Relaxed structures from a DFT study of these cases:
- Cu on In's site with added H near the interface of amorphous Al2O3 on bixbyite In2O3(001)
- Cu on In's site near the interface of amorphous Al2O3 on bixbyite In2O3(001)

They can include metastable forms and reference structures, such as a clean host or a free molecule. Learned potentials proposed many of the starting structures, and made any amorphous part.

A periodic cell (Al44CuHIn47O138, charge -1), relaxed in HSE06:
231
Lattice="10.1571 0 0 0 10.1571 0 0 0 26.5713" pbc="T T T"
O 9.555 3.177 -0.002
O 6.48 3.959 0.19
O 1.925 4.47 0.177
O 3.856 9.428 0.349
In 2.648 7.725 0.935
In 0.092 4.917 1.049
In 0.201 9.8 1.094
In 7.863 2.653 1.154
In 2.707 2.794 1.209
In 5.326 5.397 1.235
In 7.604 7.718 1.158
In 5.261 0.53 1.266
O 9.3 1.21 2.107
O 1.187 6.401 2.123
O 6.306 9.063 2.133
O 4.183 4.014 2.233
O 3.994 6.762 2.307
O 1.711 9.129 2.413
O 3.644 1.324 2.542
O 8.749 4.116 2.48
O 6.774 6.306 2.513
O 9.068 8.633 2.474
O 6.48 1.694 2.637
O 1.365 3.615 2.651
In 7.819 0.101 3.343
In 2.646 5.221 3.317
In 9.98 2.663 3.688
In 0.486 7.732 3.653
In 5.513 7.735 3.667
In 4.906 2.663 3.769
In 2.659 0.141 3.991
In 7.794 5.207 4.056
O 4.006 8.712 4.745
O 1.353 1.696 4.83
O 6.445 3.664 4.817
O 9.106 6.792 4.79
O 8.746 1.265 4.859
O 3.657 4.124 4.902
O 1.734 6.352 4.864
O 6.785 9.167 4.852
O 6.322 6.423 5.22
O 1.256 9.107 5.199
O 4.093 1.317 5.271
O 9.21 4.025 5.252
In 0.164 0.493 6.23
In 2.685 2.697 6.238
In 7.785 2.697 6.244
In 5.23 4.888 6.24
In 0.16 5.581 6.23
In 2.682 7.779 6.217
In 7.757 7.76 6.215
In 5.232 9.961 6.213
O 6.342 1.361 7.169
O 1.28 4.055 7.196
O 4.112 6.441 7.188
O 9.186 9.107 7.161
O 8.738 6.352 7.534
O 3.654 9.209 7.545
O 1.724 1.286 7.591
O 9.137 1.707 7.61
O 4.042 3.657 7.649
O 6.797 4.13 7.554
O 1.348 6.831 7.616
O 6.416 8.747 7.616
In 7.763 0.17 8.386
In 2.71 5.25 8.423
In 0.5 2.728 8.793
In 5.572 2.718 8.786
In 4.875 7.798 8.766
In 9.964 7.8 8.754
In 2.693 0.187 9.123
In 7.811 5.236 9.112
O 9.039 3.602 9.765
O 6.433 6.837 9.844
O 6.773 1.269 9.911
O 1.823 4.075 9.942
O 1.345 8.779 9.88
O 8.745 9.264 9.928
O 4.018 1.755 9.959
O 3.667 6.394 9.958
O 6.365 4.072 10.313
O 9.18 6.5 10.297
O 4.09 9.159 10.322
O 1.268 1.38 10.363
Cu 0.559 5.386 10.543
In 7.834 2.683 11.197
In 5.201 0.544 11.321
In 5.283 5.631 11.296
In 2.677 7.811 11.31
In 7.76 7.81 11.269
In 0.141 10.024 11.293
In 2.652 2.726 11.393
H 9.308 4.643 12.117
O 4.17 4.074 12.22
O 6.319 9.163 12.218
O 9.223 1.419 12.389
O 1.315 6.49 12.4
O 6.479 1.836 12.594
O 6.862 6.381 12.618
O 9.112 8.812 12.634
O 8.722 4.116 12.681
O 4.079 6.9 12.686
O 1.697 9.263 12.651
O 3.688 1.321 12.858
O 1.583 3.543 13.021
In 7.711 0.175 13.408
In 2.743 5.295 13.419
In 4.975 2.789 13.786
In 0.418 7.77 13.763
In 10.087 2.741 13.935
In 5.543 7.799 13.9
In 7.906 5.378 14.227
In 2.577 0.1 14.264
O 4.125 4.488 14.91
O 8.959 7.035 14.896
O 6.991 9.023 14.86
O 6.757 3.624 15.022
O 4.186 9.121 14.988
O 1.085 1.385 15.137
O 8.699 1.158 15.203
O 5.811 1.343 15.185
O 9.395 4.183 15.346
O 2.142 6.253 15.297
O 6.202 6.264 15.28
O 1.133 8.886 15.447
Al 7.284 2.063 15.772
Al 7.969 8.098 15.924
Al 4.79 0.236 16.054
Al 10.155 0.168 16.107
Al 5.826 4.747 16.072
O 3.364 1.226 16.328
Al 3.098 4.985 16.334
O 1.67 3.887 16.446
Al 0.108 4.787 16.74
Al 1.699 7.348 16.658
Al 1.915 2.097 16.782
O 9.125 9.06 16.909
O 4.614 4.086 17.204
O 0.177 6.507 17.248
O 7.385 4.895 17.322
O 7.022 7.681 17.357
O 7.336 2.105 17.548
O 5.638 10.018 17.522
O 0.614 1.081 17.561
O 3.035 6.254 17.629
O 1.414 8.544 18.015
O 9.765 3.972 18.344
Al 7.395 6.311 18.339
Al 9.814 8.102 18.326
Al 7.969 3.56 18.364
O 2.396 2.794 18.547
Al 5.847 8.467 18.467
Al 4.119 3.216 18.622
Al 6.53 0.889 18.71
O 4.175 8.239 18.953
O 5.901 6.49 19.225
Al 0.708 0.686 19.292
Al 3.812 6.422 19.311
Al 2.557 8.738 19.314
O 4.991 1.824 19.407
O 8.723 6.942 19.396
Al 1.052 3.574 19.461
O 6.803 9.44 19.574
O 9.702 9.494 19.625
O 6.895 3.917 19.703
O 4.182 4.573 19.736
O 2.401 0.259 19.802
O 7.686 1.446 20.061
O 0.236 2.161 20.197
O 2.207 7.243 20.152
O 1.777 4.704 20.605
Al 5.884 5.275 20.604
Al 8.198 9.851 20.661
Al 3.917 0.993 20.789
Al 6.467 2.565 20.918
O 4.379 6.352 21.207
Al 8.486 6.809 21.211
O 3.072 2.415 21.537
Al 3.6 4.199 21.485
Al 1.567 6.277 21.474
Al 9.259 2.267 21.614
O 7.246 5.705 21.681
O 5.527 1.212 21.751
O 5.419 3.927 21.792
O 7.833 8.387 21.787
O 3.721 9.485 21.79
O 9.992 6.168 21.937
O 9.133 0.531 22.04
O 7.748 2.974 22.099
Al 3.986 7.721 22.227
O 0.167 3.383 22.553
O 2.351 7.299 22.773
O 1.456 0.927 22.946
Al 1.846 2.8 22.893
O 2.726 4.481 23.022
Al 6.892 4.225 23.088
Al 2.912 10.147 23.205
Al 6.907 8.309 23.349
Al 10.133 0.049 23.412
Al 9.933 4.977 23.352
Al 5.699 1.185 23.494
O 5.197 7.752 23.527
O 0.101 8.542 23.945
O 6.873 10.024 23.998
O 4.08 0.906 24.137
O 8.405 4.71 24.12
O 6.141 2.727 24.181
O 6.101 5.397 24.157
O 7.936 7.406 24.428
O 0.867 5.831 24.49
Al 1.741 7.637 24.502
O 2.495 9.294 24.632
O 1.655 3.001 24.663
O 9.464 1.012 24.797
Al 4.825 6.337 24.924
Al 2.377 4.755 25.018
Al 7.484 5.83 25.227
Al 7.899 0.327 25.399
O 3.132 6.782 25.385
Al 9.441 7.776 25.402
O 4.168 4.579 25.482
Al 0.442 2.185 25.62
Al 5.289 3.219 25.64
Al 3.201 0.423 25.759
O 6.041 6.71 26.291
O 0.875 8.038 26.31
O 8.603 9.132 26.33
O 4.205 1.954 26.446
O 6.915 1.149 26.534
O 8.789 6.332 26.516
O 1.563 1.094 26.564

A periodic cell (Al44CuHIn47O138, charge -1), relaxed in HSE06:
231
Lattice="10.1571 0 0 0 10.1571 0 0 0 26.5713" pbc="T T T"
O 6.489 3.967 0.184
O 1.931 4.474 0.174
O 3.86 9.432 0.344
In 2.652 7.731 0.933
In 0.097 4.921 1.044
In 7.868 2.659 1.15
In 0.205 9.805 1.088
In 2.712 2.799 1.205
In 5.329 5.401 1.229
In 7.607 7.722 1.153
In 5.264 0.535 1.261
O 9.304 1.216 2.097
O 1.191 6.406 2.115
O 6.308 9.068 2.124
O 4.186 4.018 2.229
O 3.997 6.766 2.3
O 1.714 9.134 2.406
O 3.647 1.328 2.536
O 8.753 4.123 2.473
O 6.776 6.311 2.505
O 9.071 8.64 2.465
O 6.482 1.699 2.629
O 1.368 3.62 2.645
In 7.821 0.107 3.333
In 2.649 5.225 3.311
In 0.487 7.736 3.644
In 9.983 2.669 3.681
In 5.513 7.741 3.66
In 4.907 2.667 3.765
In 2.66 0.148 3.986
In 7.794 5.214 4.049
O 4.006 8.719 4.736
O 8.748 1.272 4.844
O 1.356 1.703 4.825
O 6.446 3.672 4.807
O 9.104 6.799 4.775
O 6.784 9.175 4.841
O 3.657 4.128 4.899
O 1.733 6.354 4.855
O 9.212 4.03 5.242
O 6.318 6.43 5.211
O 1.255 9.111 5.188
O 4.094 1.325 5.266
In 0.162 0.497 6.217
In 2.688 2.703 6.24
In 7.785 2.703 6.231
In 5.226 4.896 6.236
In 0.158 5.585 6.221
In 2.682 7.782 6.204
In 7.753 7.771 6.204
In 5.235 9.97 6.207
O 9.181 9.117 7.147
O 6.345 1.371 7.162
O 1.278 4.059 7.196
O 4.107 6.446 7.179
O 6.795 4.139 7.537
O 8.731 6.356 7.506
O 3.651 9.214 7.53
O 1.72 1.291 7.585
O 9.137 1.708 7.588
O 1.345 6.838 7.603
O 6.415 8.763 7.607
O 4.042 3.666 7.656
In 7.762 0.192 8.393
In 2.697 5.257 8.42
In 4.87 7.809 8.749
In 9.955 7.813 8.729
In 0.484 2.723 8.784
In 5.6 2.731 8.782
In 2.688 0.184 9.107
In 7.807 5.242 9.093
O 9.02 3.6 9.725
O 6.422 6.844 9.817
O 6.802 1.31 9.921
O 4.035 1.749 9.925
O 3.653 6.405 9.945
O 1.338 8.784 9.863
O 8.739 9.265 9.915
O 1.801 4.081 9.954
O 9.164 6.523 10.25
O 6.357 4.092 10.309
O 4.088 9.171 10.311
O 1.274 1.384 10.363
Cu 0.472 5.354 10.482
In 5.232 0.555 11.285
In 2.698 2.713 11.326
In 7.862 2.784 11.283
In 5.274 5.641 11.265
In 2.664 7.818 11.288
In 7.754 7.797 11.251
In 0.128 10.012 11.285
O 4.115 4.091 12.191
O 6.308 9.157 12.201
O 9.194 1.34 12.38
H 0.763 4.176 12.412
O 1.337 6.462 12.407
O 6.429 1.829 12.594
O 6.832 6.386 12.595
O 9.104 8.764 12.621
O 1.684 9.241 12.64
O 4.095 6.937 12.66
O 8.723 3.989 12.789
O 3.607 1.379 12.857
O 1.391 3.627 12.916
In 7.688 0.147 13.384
In 2.816 5.379 13.422
In 4.958 2.786 13.81
In 0.402 7.743 13.757
In 5.558 7.787 13.898
In 9.882 2.691 14.005
In 7.92 5.316 14.135
In 2.551 0.096 14.25
O 3.956 4.37 14.854
O 8.954 6.981 14.89
O 7.008 8.99 14.852
O 4.168 9.111 14.975
O 1.06 1.422 15.114
O 6.717 3.593 15.082
O 8.669 1.134 15.217
O 5.793 1.298 15.182
O 6.176 6.206 15.257
O 2.171 6.292 15.3
O 1.113 8.905 15.428
O 9.342 4.148 15.46
Al 7.246 2.031 15.792
Al 7.989 8.064 15.915
Al 4.758 0.217 16.058
Al 10.15 0.165 16.102
Al 5.971 4.756 16.194
O 3.335 1.216 16.32
Al 3.102 4.983 16.322
O 1.658 3.91 16.475
Al 1.712 7.352 16.667
Al 1.899 2.116 16.766
Al 0.098 4.792 16.784
O 9.127 9.048 16.907
O 4.634 4.107 17.179
O 0.186 6.521 17.265
O 7.025 7.657 17.346
O 7.416 4.901 17.38
O 5.623 10.006 17.523
O 0.607 1.091 17.552
O 7.326 2.102 17.563
O 3.035 6.246 17.635
O 1.432 8.563 18.005
Al 9.833 8.113 18.328
Al 7.994 3.535 18.4
O 9.774 3.984 18.397
Al 7.43 6.33 18.378
O 2.408 2.799 18.546
Al 5.853 8.454 18.463
Al 4.13 3.225 18.604
Al 6.521 0.882 18.712
O 4.181 8.227 18.959
O 5.927 6.502 19.243
Al 0.72 0.695 19.284
Al 3.799 6.417 19.315
Al 2.569 8.745 19.314
O 4.992 1.827 19.398
O 8.75 6.962 19.416
Al 1.075 3.575 19.478
O 6.816 9.434 19.562
O 9.717 9.504 19.62
O 6.899 3.913 19.714
O 4.199 4.576 19.725
O 2.412 0.267 19.795
O 7.689 1.446 20.058
O 2.198 7.253 20.148
O 0.253 2.16 20.205
O 1.802 4.713 20.614
Al 5.892 5.276 20.607
Al 8.208 9.855 20.655
Al 3.919 1.004 20.782
Al 6.475 2.567 20.923
O 4.369 6.345 21.207
Al 8.496 6.817 21.227
O 3.077 2.424 21.533
Al 3.608 4.211 21.486
Al 1.572 6.289 21.476
Al 9.274 2.269 21.622
O 5.53 1.216 21.746
O 7.255 5.708 21.682
O 5.425 3.93 21.794
O 7.838 8.396 21.787
O 3.724 9.486 21.784
O 10 6.17 21.943
O 9.14 0.532 22.038
O 7.758 2.973 22.102
Al 3.991 7.724 22.225
O 0.18 3.389 22.554
O 2.356 7.305 22.772
O 1.462 0.93 22.941
Al 1.86 2.803 22.896
O 2.743 4.48 23.033
Al 6.899 4.226 23.09
Al 2.917 10.148 23.2
Al 6.911 8.316 23.349
Al 10.141 0.051 23.41
Al 9.941 4.979 23.357
Al 5.702 1.188 23.491
O 5.204 7.755 23.52
O 0.105 8.544 23.94
O 6.876 10.03 23.995
O 4.083 0.91 24.131
O 8.411 4.712 24.12
O 6.145 2.73 24.177
O 6.107 5.401 24.154
O 7.941 7.408 24.421
O 0.876 5.833 24.49
Al 1.746 7.641 24.503
O 2.499 9.298 24.628
O 1.663 3.002 24.664
O 9.47 1.017 24.792
Al 4.831 6.339 24.922
Al 2.387 4.758 25.017
Al 7.488 5.833 25.226
Al 7.904 0.334 25.395
O 3.14 6.785 25.38
Al 9.445 7.78 25.398
O 4.178 4.585 25.487
Al 0.447 2.188 25.618
Al 5.296 3.222 25.639
Al 3.204 0.428 25.755
O 6.047 6.715 26.286
O 0.88 8.041 26.302
O 8.607 9.137 26.322
O 4.21 1.958 26.441
O 6.918 1.157 26.527
O 8.794 6.337 26.511
O 1.567 1.096 26.56
O 9.559 3.183 26.562
